Relaxed crystal structures

Cu2HgSnTe2S2 (Fmm2), relaxed in r2SCAN+rVV10:
{"group": "Fmm2", "cell": {"a": 8.324, "b": 8.35, "c": 11.603}, "sites": [["Hg", "4a", 0, 0, 0], ["Sn", "4a", 0, 0, 0.4985], ["Cu", "8b", 0.25, 0.25, 0.2142], ["S", "8d", 0.2616, 0, 0.1274], ["Te", "8c", 0, 0.2522, 0.8434]]}

Ag2HgSnTe2S2 (P1), relaxed in r2SCAN+rVV10:
{"group": "P1", "cell": {"a": 7.34, "b": 6.151, "c": 6.128, "alpha": 89.7, "beta": 113.27, "gamma": 65.89}, "sites": [["Sn", "1a", 0, 0.058, 0.5], ["Ag", "1a", 0.0026, 0.4921, -0.0152], ["Ag", "1a", 0.5036, 0.7922, 0.3311], ["Hg", "1a", 0.4989, 0.2801, 0.7438], ["Te", "1a", 0.26, 0.6782, 0.8967], ["Te", "1a", 0.7529, 0.8914, 0.1388], ["S", "1a", 0.2335, 0.1737, 0.3811], ["S", "1a", 0.7579, 0.3908, 0.6215]]}
